Relaxed structures from a DFT study of Mn on Ga's site next to a vacancy of Ga in GaN (P63mc)

They can include metastable forms and reference structures, such as a clean host or a free molecule. Learned potentials proposed many of the starting structures, and made any amorphous part.

A periodic cell (Ga76MnN78, charge +2, net moment 1 μB), relaxed in HSE06:
155
Lattice="11.1438 -2.7574 5.1846 -1.592 -8.2721 10.3692 6.3679 -5.5148 -10.3692" pbc="T T T"
N 7.972 -6.453 -8.417
Ga 6.372 -7.364 -7.772
N 4.789 -4.589 -5.863
N 6.374 -7.354 -5.824
N 9.567 -7.352 -5.826
N 12.767 -7.352 -5.824
Ga 6.368 -9.192 -5.186
Ga 4.779 -6.439 -5.198
Ga 7.97 -6.441 -5.195
Ga 11.156 -6.435 -5.185
N 6.364 -9.195 -3.219
N 9.554 -9.192 -3.234
N 12.738 -9.196 -3.23
N 15.916 -9.209 -3.231
N 4.78 -6.427 -3.247
N 7.964 -6.433 -3.243
N 11.147 -6.437 -3.234
N 3.189 -3.677 -3.235
N 6.37 -3.685 -3.231
Ga 4.779 -10.126 -2.628
Ga 7.969 -10.108 -2.605
Ga 11.143 -10.11 -2.59
Ga 14.319 -10.124 -2.587
Ga 9.552 -7.354 -2.597
Ga 12.724 -7.366 -2.59
Ga 15.877 -7.381 -2.614
Ga 6.369 -7.344 -2.61
Ga 4.775 -4.597 -2.59
Ga 7.962 -4.601 -2.588
N 7.964 -10.114 -0.651
N 3.203 -7.364 -0.653
N 6.361 -7.363 -0.654
N 6.273 -12.833 -0.614
N 4.78 -10.204 -0.589
N 11.144 -10.112 -0.638
N 14.33 -10.113 -0.637
N 9.551 -7.355 -0.642
N 12.743 -7.354 -0.641
N 4.778 -4.595 -0.639
N 7.958 -4.601 -0.637
N 11.142 -4.599 -0.638
N 3.177 -1.827 -0.638
Mn 4.78 -11.966 0.027
Ga 14.329 -11.951 -0.001
Ga 7.969 -11.924 0.006
Ga 11.138 -11.947 -0.002
Ga 6.385 -9.194 -0.039
Ga 9.561 -9.188 -0.003
Ga 12.737 -9.193 -0.002
Ga 4.781 -6.431 -0.004
Ga 7.961 -6.439 -0.004
Ga 11.145 -6.439 -0.002
Ga 14.331 -6.439 0.001
Ga 3.186 -3.679 0
Ga 6.37 -3.676 -0.003
Ga 9.55 -3.682 -0.003
Ga 1.58 -0.953 0.013
N 4.779 -12.14 1.69
N 7.967 -11.953 1.947
N 2.976 -9.066 1.881
N 6.578 -9.068 1.884
N 9.562 -14.711 1.953
N 11.145 -11.951 1.95
N 14.337 -11.955 1.967
N 9.565 -9.194 1.953
N 12.743 -9.194 1.95
N 1.593 -6.427 1.952
N 4.781 -6.423 1.954
N 7.97 -6.425 1.953
N 11.148 -6.438 1.952
N 3.188 -3.68 1.952
N 6.375 -3.675 1.952
N 9.561 -3.672 1.961
Ga 6.416 -12.897 2.571
Ga 9.569 -12.881 2.592
Ga 12.734 -12.87 2.576
Ga 8.009 -10.139 2.623
Ga 11.16 -10.113 2.592
Ga 14.337 -10.104 2.576
Ga 9.558 -7.354 2.593
Ga 12.74 -7.357 2.588
Ga 3.196 -7.291 2.622
Ga 6.367 -7.29 2.622
Ga 1.592 -4.587 2.595
Ga 4.783 -4.581 2.594
Ga 7.966 -4.585 2.589
Ga 11.146 -4.607 2.589
Ga 3.202 -1.85 2.593
Ga 6.378 -1.842 2.588
N 6.363 -12.864 4.507
N 9.554 -12.87 4.542
N 12.737 -12.872 4.531
N 11.157 -10.114 4.546
N 9.556 -7.355 4.546
N 12.745 -7.36 4.542
N 4.786 -4.591 4.547
N 7.977 -4.577 4.545
N 11.149 -4.607 4.544
N 14.43 -15.589 4.568
N 1.587 -10.113 4.554
N 7.974 -10.114 4.554
N 3.188 -7.337 4.558
N 6.376 -7.333 4.556
N 1.595 -4.591 4.551
N 4.783 -10.098 4.803
Ga 14.316 -11.952 5.144
Ga 12.733 -14.683 5.189
Ga 4.78 -11.994 5.19
Ga 7.962 -11.954 5.185
Ga 11.141 -11.947 5.182
Ga 3.137 -9.157 5.198
Ga 6.426 -9.154 5.2
Ga 9.572 -9.191 5.191
Ga 12.749 -9.196 5.18
Ga 11.152 -6.452 5.184
Ga 1.585 -6.424 5.187
Ga 4.781 -6.422 5.205
Ga 7.978 -6.422 5.191
Ga 3.192 -3.675 5.184
Ga 6.376 -3.676 5.189
Ga 9.575 -3.707 5.199
N 12.735 -14.71 7.13
N 7.955 -11.954 7.133
N 11.135 -11.953 7.137
N 3.178 -9.188 7.147
N 6.378 -9.187 7.149
N 9.557 -9.195 7.142
N 7.961 -6.438 7.14
N 11.145 -6.436 7.136
N 1.584 -6.438 7.15
N 4.774 -6.435 7.151
Ga -0.012 -7.352 7.739
Ga 9.541 -12.874 7.777
Ga 12.693 -12.897 7.806
Ga 1.591 -10.115 7.778
Ga 4.779 -10.111 7.771
Ga 7.966 -10.117 7.777
Ga 11.149 -10.112 7.775
Ga 3.183 -7.351 7.781
Ga 9.554 -7.355 7.775
Ga 6.369 -7.35 7.786
N 4.775 -10.109 9.727
N 7.96 -10.117 9.73
N 11.15 -10.114 9.731
N 3.159 -7.354 9.735
N 6.364 -7.354 9.74
N 9.553 -7.351 9.731
Ga 9.552 -9.192 10.34
Ga 11.131 -11.949 10.371
Ga 3.186 -9.195 10.37
Ga 6.369 -9.196 10.363
N 11.142 -11.947 12.332
N 6.382 -9.198 12.33
N 9.556 -9.191 12.302
Ga 7.979 -10.108 12.92

A periodic cell (Ga76MnN78, charge +1, net moment 4 μB), relaxed in HSE06:
155
Lattice="11.1438 -2.7574 5.1846 -1.592 -8.2721 10.3692 6.3679 -5.5148 -10.3692" pbc="T T T"
N 7.969 -6.449 -8.417
Ga 6.369 -7.36 -7.772
N 4.788 -4.589 -5.86
N 6.371 -7.355 -5.824
N 12.763 -7.352 -5.826
N 9.56 -7.35 -5.825
Ga 6.366 -9.192 -5.186
Ga 4.782 -6.425 -5.197
Ga 7.96 -6.427 -5.195
Ga 11.15 -6.433 -5.186
N 6.36 -9.195 -3.219
N 9.551 -9.191 -3.233
N 12.735 -9.194 -3.23
N 15.913 -9.205 -3.231
N 4.776 -6.429 -3.245
N 7.961 -6.434 -3.242
N 11.144 -6.437 -3.233
N 3.185 -3.678 -3.235
N 6.367 -3.687 -3.241
Ga 4.776 -10.126 -2.624
Ga 7.965 -10.109 -2.604
Ga 11.14 -10.112 -2.591
Ga 14.317 -10.122 -2.586
Ga 9.548 -7.352 -2.597
Ga 12.723 -7.362 -2.59
Ga 15.874 -7.374 -2.604
Ga 6.366 -7.343 -2.609
Ga 4.783 -4.59 -2.6
Ga 7.949 -4.594 -2.599
N 7.959 -10.113 -0.65
N 3.2 -7.366 -0.651
N 6.357 -7.364 -0.653
N 6.275 -12.84 -0.622
N 4.776 -10.204 -0.593
N 11.141 -10.11 -0.637
N 14.33 -10.11 -0.635
N 9.547 -7.355 -0.64
N 12.739 -7.354 -0.64
N 4.774 -4.596 -0.641
N 7.956 -4.602 -0.64
N 11.141 -4.598 -0.637
N 3.173 -1.829 -0.64
Mn 4.777 -11.974 0.019
Ga 7.965 -11.925 0.005
Ga 11.135 -11.947 -0.006
Ga 14.325 -11.949 -0.003
Ga 6.377 -9.196 -0.027
Ga 9.555 -9.188 0.002
Ga 12.735 -9.192 -0.002
Ga 4.778 -6.431 -0.001
Ga 7.956 -6.438 -0.001
Ga 11.143 -6.437 -0.002
Ga 14.335 -6.433 -0.002
Ga 3.184 -3.679 -0.003
Ga 6.367 -3.673 -0.01
Ga 9.548 -3.683 -0.008
Ga 1.579 -0.953 0.012
N 4.776 -12.167 1.668
N 9.558 -14.71 1.95
N 7.963 -11.95 1.945
N 11.143 -11.95 1.95
N 2.98 -9.07 1.886
N 6.572 -9.069 1.886
N 6.371 -3.674 1.949
N 14.334 -11.954 1.965
N 9.561 -9.197 1.956
N 12.74 -9.195 1.952
N 1.592 -6.426 1.955
N 4.778 -6.424 1.953
N 7.965 -6.424 1.955
N 11.144 -6.44 1.953
N 3.185 -3.679 1.952
N 9.557 -3.674 1.959
Ga 6.414 -12.889 2.581
Ga 9.564 -12.878 2.591
Ga 12.731 -12.87 2.577
Ga 7.991 -10.134 2.632
Ga 11.154 -10.112 2.595
Ga 14.335 -10.103 2.579
Ga 9.551 -7.356 2.594
Ga 12.74 -7.356 2.588
Ga 3.198 -7.306 2.631
Ga 6.359 -7.305 2.63
Ga 1.59 -4.59 2.596
Ga 4.78 -4.584 2.593
Ga 7.961 -4.588 2.589
Ga 11.143 -4.607 2.588
Ga 3.198 -1.848 2.593
Ga 6.374 -1.842 2.585
N 6.358 -12.863 4.509
N 9.552 -12.87 4.542
N 12.736 -12.871 4.531
N 11.152 -10.113 4.549
N 9.553 -7.355 4.548
N 12.742 -7.361 4.543
N 4.782 -4.588 4.548
N 7.973 -4.58 4.546
N 11.145 -4.608 4.545
N 14.422 -15.596 4.56
N 1.586 -10.111 4.558
N 4.778 -10.092 4.601
N 7.969 -10.112 4.558
N 3.184 -7.337 4.562
N 6.373 -7.334 4.56
N 1.591 -4.592 4.553
Ga 4.777 -11.89 5.144
Ga 12.731 -14.683 5.188
Ga 14.319 -11.955 5.158
Ga 7.952 -11.949 5.182
Ga 11.139 -11.947 5.186
Ga 3.221 -9.204 5.156
Ga 6.335 -9.202 5.158
Ga 9.555 -9.193 5.192
Ga 12.745 -9.198 5.185
Ga 11.148 -6.453 5.185
Ga 1.591 -6.434 5.186
Ga 4.778 -6.429 5.2
Ga 7.965 -6.434 5.191
Ga 3.187 -3.674 5.183
Ga 6.372 -3.677 5.188
Ga 9.569 -3.707 5.199
N 12.732 -14.708 7.128
N 7.953 -11.955 7.133
N 11.134 -11.955 7.139
N 3.171 -9.185 7.141
N 6.378 -9.184 7.142
N 9.557 -9.194 7.144
N 7.96 -6.435 7.142
N 11.143 -6.434 7.138
N 1.58 -6.436 7.151
N 4.771 -6.433 7.151
Ga 4.776 -10.109 7.741
Ga -0.014 -7.354 7.735
Ga 9.539 -12.87 7.777
Ga 12.704 -12.892 7.815
Ga 1.598 -10.109 7.768
Ga 7.954 -10.111 7.766
Ga 11.148 -10.113 7.775
Ga 3.18 -7.361 7.771
Ga 6.367 -7.36 7.776
Ga 9.551 -7.355 7.774
N 4.772 -10.109 9.718
N 7.957 -10.117 9.728
N 11.146 -10.113 9.732
N 3.156 -7.352 9.732
N 6.362 -7.351 9.738
N 9.55 -7.351 9.731
Ga 9.55 -9.194 10.338
Ga 11.142 -11.951 10.369
Ga 3.185 -9.196 10.361
Ga 6.363 -9.196 10.353
N 11.137 -11.948 12.332
N 6.377 -9.197 12.325
N 9.552 -9.191 12.301
Ga 7.974 -10.109 12.917

A periodic cell (Ga76MnN78, charge -1, net moment 4 μB), relaxed in HSE06:
155
Lattice="11.1438 -2.7574 5.1846 -1.592 -8.2721 10.3692 6.3679 -5.5148 -10.3692" pbc="T T T"
N 7.978 -6.459 -8.415
Ga 6.364 -7.346 -7.783
N 4.782 -4.589 -5.859
N 6.365 -7.353 -5.827
N 9.55 -7.354 -5.825
N 12.72 -7.355 -5.829
Ga 6.366 -9.191 -5.187
Ga 4.777 -6.42 -5.203
Ga 7.956 -6.428 -5.198
Ga 11.136 -6.432 -5.185
N 6.361 -9.194 -3.227
N 9.55 -9.191 -3.234
N 12.729 -9.189 -3.231
N 15.901 -9.204 -3.23
N 4.772 -6.433 -3.25
N 7.959 -6.437 -3.241
N 11.132 -6.436 -3.23
N 3.183 -3.679 -3.24
N 6.364 -3.703 -3.226
Ga 4.769 -10.119 -2.601
Ga 7.962 -10.114 -2.605
Ga 11.141 -10.112 -2.595
Ga 14.317 -10.116 -2.594
Ga 9.546 -7.354 -2.594
Ga 6.362 -7.346 -2.609
Ga 12.728 -7.346 -2.594
Ga 15.877 -7.345 -2.62
Ga 4.776 -4.596 -2.597
Ga 7.948 -4.598 -2.593
N 7.968 -10.111 -0.653
N 6.363 -7.354 -0.657
N 3.19 -7.349 -0.661
N 6.397 -12.863 -0.628
N 4.767 -10.136 -0.625
N 11.144 -10.107 -0.64
N 14.326 -10.11 -0.64
N 9.548 -7.354 -0.637
N 12.735 -7.351 -0.639
N 4.773 -4.6 -0.639
N 7.96 -4.602 -0.634
N 11.139 -4.597 -0.633
N 3.184 -1.843 -0.641
Mn 4.776 -11.935 0.031
Ga 7.98 -11.944 -0.007
Ga 11.15 -11.947 -0.004
Ga 14.33 -11.948 -0.002
Ga 6.36 -9.201 -0.043
Ga 9.552 -9.191 0.001
Ga 12.736 -9.187 -0.004
Ga 4.769 -6.44 -0.001
Ga 7.952 -6.438 0.002
Ga 11.143 -6.432 0
Ga 14.337 -6.421 -0.016
Ga 3.184 -3.68 -0.003
Ga 6.365 -3.674 -0.012
Ga 9.55 -3.68 0.002
Ga 1.596 -0.919 0.003
N 4.787 -12.244 1.715
N 9.556 -14.708 1.944
N 7.978 -11.951 1.948
N 11.147 -11.946 1.949
N 12.738 -9.19 1.948
N 3.071 -9.122 1.903
N 6.593 -9.067 1.867
N 6.366 -3.676 1.949
N 14.33 -11.952 1.952
N 9.566 -9.193 1.956
N 1.583 -6.403 1.958
N 4.772 -6.427 1.95
N 7.961 -6.427 1.957
N 11.142 -6.434 1.956
N 3.186 -3.679 1.953
N 9.55 -3.675 1.959
Ga 6.41 -12.884 2.574
Ga 9.568 -12.876 2.593
Ga 12.735 -12.87 2.587
Ga 7.995 -10.14 2.629
Ga 11.158 -10.112 2.599
Ga 14.331 -10.109 2.587
Ga 3.183 -7.398 2.583
Ga 9.549 -7.353 2.596
Ga 12.739 -7.352 2.589
Ga 6.343 -7.315 2.623
Ga 1.587 -4.59 2.593
Ga 4.771 -4.6 2.59
Ga 7.957 -4.589 2.594
Ga 11.144 -4.594 2.594
Ga 3.196 -1.85 2.59
Ga 6.368 -1.84 2.587
N 14.296 -15.617 4.549
N 6.365 -12.87 4.517
N 9.549 -12.868 4.544
N 12.722 -12.871 4.523
N 1.587 -10.108 4.545
N 11.151 -10.11 4.549
N 9.554 -7.351 4.549
N 12.735 -7.352 4.543
N 3.183 -7.345 4.546
N 4.775 -4.596 4.546
N 7.958 -4.595 4.548
N 11.142 -4.588 4.549
N 7.975 -10.112 4.559
N 6.371 -7.345 4.557
N 1.588 -4.591 4.551
N 4.797 -10.111 4.664
Ga 3.23 -9.214 5.132
Ga 12.714 -14.692 5.179
Ga 11.147 -11.95 5.197
Ga 4.779 -11.901 5.152
Ga 7.952 -11.95 5.185
Ga 14.301 -11.943 5.239
Ga 6.338 -9.211 5.17
Ga 9.559 -9.192 5.194
Ga 12.748 -9.196 5.197
Ga 1.599 -6.442 5.175
Ga 4.768 -6.442 5.184
Ga 7.958 -6.435 5.189
Ga 11.146 -6.431 5.185
Ga 3.184 -3.678 5.18
Ga 6.364 -3.676 5.183
Ga 9.548 -3.668 5.189
N 12.714 -14.699 7.128
N 7.945 -11.953 7.138
N 11.111 -11.954 7.143
N 3.169 -9.184 7.14
N 9.556 -9.19 7.144
N 1.589 -6.433 7.136
N 4.776 -6.433 7.142
N 7.959 -6.435 7.142
N 11.138 -6.424 7.139
N 6.388 -9.182 7.158
Ga 4.774 -10.113 7.723
Ga 9.542 -12.865 7.778
Ga 12.776 -12.838 7.766
Ga 1.598 -10.107 7.767
Ga 7.961 -10.11 7.775
Ga 11.157 -10.116 7.768
Ga 0.004 -7.354 7.777
Ga 3.184 -7.362 7.768
Ga 6.369 -7.358 7.777
Ga 9.553 -7.354 7.775
N 4.777 -10.114 9.71
N 7.964 -10.116 9.735
N 11.144 -10.111 9.73
N 3.197 -7.351 9.728
N 9.552 -7.355 9.732
N 6.373 -7.35 9.735
Ga 11.153 -11.952 10.363
Ga 3.19 -9.196 10.351
Ga 6.364 -9.197 10.352
Ga 9.555 -9.198 10.364
N 11.138 -11.948 12.326
N 6.366 -9.194 12.311
N 9.551 -9.197 12.324
Ga 7.953 -10.108 12.96

A periodic cell (Ga76MnN78, charge -1, net moment 2 μB), relaxed in HSE06:
155
Lattice="11.1438 -2.7574 5.1846 -1.592 -8.2721 10.3692 6.3679 -5.5148 -10.3692" pbc="T T T"
N 7.958 -6.433 -8.429
Ga 6.37 -7.351 -7.78
N 6.367 -7.351 -5.824
N 12.74 -7.354 -5.837
N 9.55 -7.343 -5.837
N 4.779 -4.594 -5.823
Ga 6.365 -9.189 -5.185
Ga 9.549 -9.18 -5.183
Ga 4.776 -6.431 -5.182
Ga 7.959 -6.423 -5.184
Ga 11.149 -6.419 -5.225
N 11.145 -6.687 -3.314
N 6.362 -9.188 -3.23
N 9.54 -9.188 -3.228
N 12.742 -9.195 -3.227
N 15.923 -9.192 -3.236
N 4.764 -6.436 -3.228
N 7.942 -6.431 -3.233
N 3.172 -3.673 -3.229
N 6.334 -3.682 -3.225
Ga 4.775 -10.116 -2.596
Ga 7.952 -10.113 -2.596
Ga 11.138 -10.099 -2.59
Ga 14.334 -10.112 -2.59
Ga 12.778 -7.362 -2.555
Ga 15.937 -7.359 -2.589
Ga 6.36 -7.345 -2.591
Ga 9.5 -7.346 -2.562
Ga 4.765 -4.592 -2.591
Ga 7.994 -4.57 -2.6
N 6.371 -12.863 -0.639
N 4.779 -10.11 -0.642
N 7.96 -10.111 -0.64
N 11.143 -10.106 -0.636
N 14.329 -10.112 -0.634
N 3.177 -7.357 -0.631
N 6.363 -7.352 -0.637
N 9.543 -7.356 -0.628
N 12.744 -7.362 -0.625
N 4.769 -4.597 -0.635
N 7.95 -4.597 -0.637
N 3.19 -1.836 -0.635
N 11.156 -4.612 -0.519
Ga 14.328 -11.952 0.002
Ga 4.778 -11.948 -0.005
Ga 7.961 -11.947 -0.003
Ga 11.145 -11.945 -0.002
Ga 3.185 -9.195 0.008
Ga 6.368 -9.188 -0.003
Ga 9.551 -9.185 0.002
Ga 12.736 -9.192 0.009
Ga 4.772 -6.433 0.002
Ga 7.958 -6.421 0.002
Ga 11.143 -6.397 -0.013
Ga 14.327 -6.426 0.002
Ga 3.184 -3.675 0
Ga 6.374 -3.679 -0.01
Ga 1.588 -0.921 -0.017
N 4.783 -11.947 1.949
N 6.375 -9.188 1.948
N 9.555 -14.694 1.958
N 14.325 -11.952 1.959
N 7.965 -11.948 1.953
N 11.148 -11.942 1.957
N 3.219 -9.193 1.958
N 9.551 -9.192 1.953
N 12.735 -9.197 1.963
N 11.139 -6.46 1.973
N 1.601 -6.409 1.961
N 4.774 -6.431 1.957
N 7.954 -6.433 1.958
N 3.186 -3.668 1.955
N 6.361 -3.676 1.951
N 9.535 -3.67 1.956
Ga 11.143 -4.596 2.539
Ga 6.372 -12.87 2.589
Ga 9.558 -12.855 2.586
Ga 12.736 -12.873 2.595
Ga 4.798 -10.113 2.6
Ga 7.962 -10.106 2.594
Ga 11.139 -10.102 2.599
Ga 14.324 -10.114 2.599
Ga 3.182 -7.352 2.592
Ga 6.368 -7.351 2.595
Ga 9.549 -7.35 2.596
Ga 12.727 -7.352 2.597
Ga 1.593 -4.58 2.593
Ga 4.775 -4.591 2.592
Ga 7.963 -4.588 2.586
Ga 3.181 -1.83 2.581
Ga 6.373 -1.84 2.579
N 14.337 -15.631 4.542
N 6.368 -12.872 4.526
N 1.596 -10.107 4.52
N 7.956 -10.095 4.528
N 3.184 -7.351 4.545
N 6.361 -7.348 4.548
N 1.592 -4.589 4.548
N 4.772 -4.588 4.549
N 7.954 -4.591 4.548
N 11.147 -4.597 4.526
N 12.746 -12.894 4.557
N 9.571 -12.844 4.564
N 4.782 -10.112 4.551
N 11.123 -10.084 4.557
N 12.739 -7.352 4.553
N 9.54 -7.339 4.551
Ga 12.743 -14.725 5.178
Ga 4.787 -11.952 5.199
Mn 11.134 -11.953 5.219
Ga 7.942 -11.927 5.243
Ga 3.183 -9.193 5.179
Ga 6.372 -9.191 5.201
Ga 9.53 -9.178 5.186
Ga 12.73 -9.19 5.195
Ga 1.585 -6.439 5.172
Ga 4.773 -6.429 5.187
Ga 7.951 -6.427 5.185
Ga 11.141 -6.429 5.174
Ga 6.367 -3.673 5.185
Ga 9.559 -3.684 5.17
N 11.406 -11.808 6.905
N 12.748 -14.718 7.134
N 7.842 -11.887 7.091
N 3.184 -9.188 7.134
N 6.357 -9.16 7.147
N 9.538 -9.178 7.135
N 1.589 -6.431 7.129
N 4.769 -6.418 7.141
N 7.956 -6.427 7.141
N 11.14 -6.429 7.136
Ga 12.774 -12.893 7.762
Ga 7.957 -10.16 7.769
Ga 1.592 -10.104 7.775
Ga 4.785 -10.114 7.766
Ga 11.122 -10.076 7.755
Ga 0.002 -7.358 7.771
Ga 3.182 -7.352 7.769
Ga 9.545 -7.351 7.776
Ga 6.361 -7.346 7.78
N 4.774 -10.108 9.73
N 7.957 -10.107 9.731
N 11.147 -10.117 9.701
N 9.553 -7.353 9.732
N 3.185 -7.349 9.728
N 6.366 -7.347 9.736
Ga 8.002 -11.978 10.317
Ga 11.107 -11.976 10.339
Ga 3.189 -9.189 10.365
Ga 6.376 -9.198 10.359
Ga 9.548 -9.206 10.354
N 11.164 -11.938 12.331
N 6.368 -9.187 12.32
N 9.555 -9.193 12.315
Ga 7.961 -10.12 12.949

A periodic cell (Ga76MnN78, charge -2, net moment 3 μB), relaxed in HSE06:
155
Lattice="11.1438 -2.7574 5.1846 -1.592 -8.2721 10.3692 6.3679 -5.5148 -10.3692" pbc="T T T"
N 7.962 -6.435 -8.433
Ga 6.375 -7.351 -7.779
N 6.369 -7.352 -5.824
N 12.747 -7.358 -5.844
N 9.549 -7.343 -5.843
N 4.781 -4.596 -5.822
Ga 6.369 -9.188 -5.182
Ga 9.554 -9.169 -5.168
Ga 4.779 -6.432 -5.181
Ga 7.97 -6.426 -5.179
Ga 11.153 -6.439 -5.122
N 11.155 -6.601 -3.283
N 6.359 -9.192 -3.228
N 9.525 -9.207 -3.224
N 12.762 -9.222 -3.223
N 15.93 -9.197 -3.237
N 4.768 -6.44 -3.226
N 7.951 -6.435 -3.233
N 3.171 -3.676 -3.234
N 6.332 -3.684 -3.224
Ga 4.775 -10.116 -2.593
Ga 7.956 -10.113 -2.595
Ga 11.139 -10.085 -2.601
Ga 14.336 -10.114 -2.59
Ga 15.926 -7.362 -2.591
Ga 6.378 -7.345 -2.593
Ga 9.589 -7.311 -2.603
Ga 12.699 -7.339 -2.597
Ga 4.765 -4.594 -2.595
Ga 8.006 -4.578 -2.604
N 6.371 -12.863 -0.635
N 4.778 -10.111 -0.639
N 7.957 -10.114 -0.636
N 11.143 -10.106 -0.638
N 14.334 -10.115 -0.631
N 3.177 -7.359 -0.631
N 6.364 -7.353 -0.636
N 9.544 -7.356 -0.637
N 12.744 -7.364 -0.633
N 4.769 -4.599 -0.637
N 7.95 -4.595 -0.638
N 3.192 -1.839 -0.636
N 11.152 -4.59 -0.462
Ga 14.329 -11.951 0.003
Ga 4.776 -11.95 0.001
Ga 7.963 -11.948 0.001
Ga 11.143 -11.94 -0.003
Ga 6.369 -9.189 -0.003
Ga 9.552 -9.177 -0.009
Ga 12.736 -9.185 -0.002
Ga 4.774 -6.435 0.001
Ga 7.969 -6.425 -0.009
Ga 11.144 -6.393 -0.042
Ga 14.318 -6.434 -0.01
Ga 3.185 -3.676 0
Ga 6.375 -3.681 -0.011
Ga 1.587 -0.924 -0.019
N 6.373 -9.19 1.95
N 9.55 -9.194 1.949
N 6.358 -3.676 1.947
N 9.556 -14.695 1.951
N 4.783 -11.951 1.953
N 7.967 -11.951 1.955
N 14.324 -11.954 1.961
N 11.146 -11.944 1.956
N 3.215 -9.197 1.961
N 12.736 -9.2 1.96
N 11.138 -6.463 1.967
N 1.603 -6.407 1.96
N 4.773 -6.432 1.957
N 7.954 -6.433 1.955
N 3.189 -3.667 1.952
N 9.526 -3.664 1.965
Ga 11.14 -4.598 2.521
Ga 6.373 -12.873 2.592
Ga 9.558 -12.863 2.601
Ga 12.732 -12.873 2.597
Ga 4.795 -10.116 2.601
Ga 7.964 -10.109 2.593
Ga 11.138 -10.104 2.596
Ga 14.326 -10.115 2.597
Ga 3.181 -7.355 2.592
Ga 6.369 -7.351 2.594
Ga 9.551 -7.351 2.589
Ga 12.724 -7.353 2.589
Ga 1.597 -4.577 2.595
Ga 4.775 -4.59 2.596
Ga 7.957 -4.589 2.589
Ga 3.187 -1.828 2.591
Ga 6.37 -1.84 2.59
N 14.339 -15.631 4.546
N 6.371 -12.873 4.526
N 1.595 -10.107 4.519
N 7.957 -10.095 4.527
N 3.185 -7.351 4.546
N 6.362 -7.349 4.548
N 9.541 -7.341 4.549
N 1.594 -4.588 4.548
N 4.773 -4.588 4.549
N 7.954 -4.594 4.549
N 11.148 -4.598 4.519
N 9.575 -12.851 4.562
N 12.747 -12.896 4.555
N 4.783 -10.113 4.552
N 11.124 -10.085 4.555
N 12.74 -7.354 4.55
Ga 12.736 -14.73 5.184
Ga 4.791 -11.956 5.2
Mn 11.126 -11.959 5.221
Ga 14.324 -11.956 5.195
Ga 7.955 -11.936 5.247
Ga 3.182 -9.196 5.177
Ga 6.374 -9.193 5.202
Ga 9.531 -9.18 5.184
Ga 12.729 -9.192 5.194
Ga 1.587 -6.434 5.175
Ga 4.773 -6.426 5.188
Ga 7.953 -6.427 5.187
Ga 11.142 -6.428 5.169
Ga 6.366 -3.665 5.2
Ga 9.559 -3.686 5.168
N 11.415 -11.796 6.903
N 12.748 -14.728 7.134
N 7.815 -11.853 7.086
N 3.185 -9.19 7.133
N 9.541 -9.176 7.135
N 6.351 -9.148 7.146
N 1.584 -6.437 7.131
N 4.766 -6.419 7.14
N 7.964 -6.435 7.143
N 11.145 -6.429 7.133
Ga 12.759 -12.907 7.757
Ga 1.594 -10.108 7.775
Ga 4.787 -10.117 7.763
Ga 7.951 -10.146 7.77
Ga 11.123 -10.076 7.756
Ga 0.001 -7.358 7.777
Ga 3.182 -7.351 7.766
Ga 9.55 -7.351 7.776
Ga 6.359 -7.337 7.779
N 4.775 -10.108 9.727
N 7.954 -10.098 9.733
N 11.149 -10.112 9.703
N 3.185 -7.35 9.726
N 9.555 -7.353 9.734
N 6.365 -7.343 9.737
Ga 7.994 -11.969 10.325
Ga 11.111 -11.97 10.347
Ga 3.189 -9.189 10.366
Ga 6.372 -9.193 10.361
Ga 9.548 -9.205 10.357
N 11.169 -11.936 12.34
N 6.365 -9.186 12.318
N 9.553 -9.194 12.319
Ga 7.956 -10.117 12.955
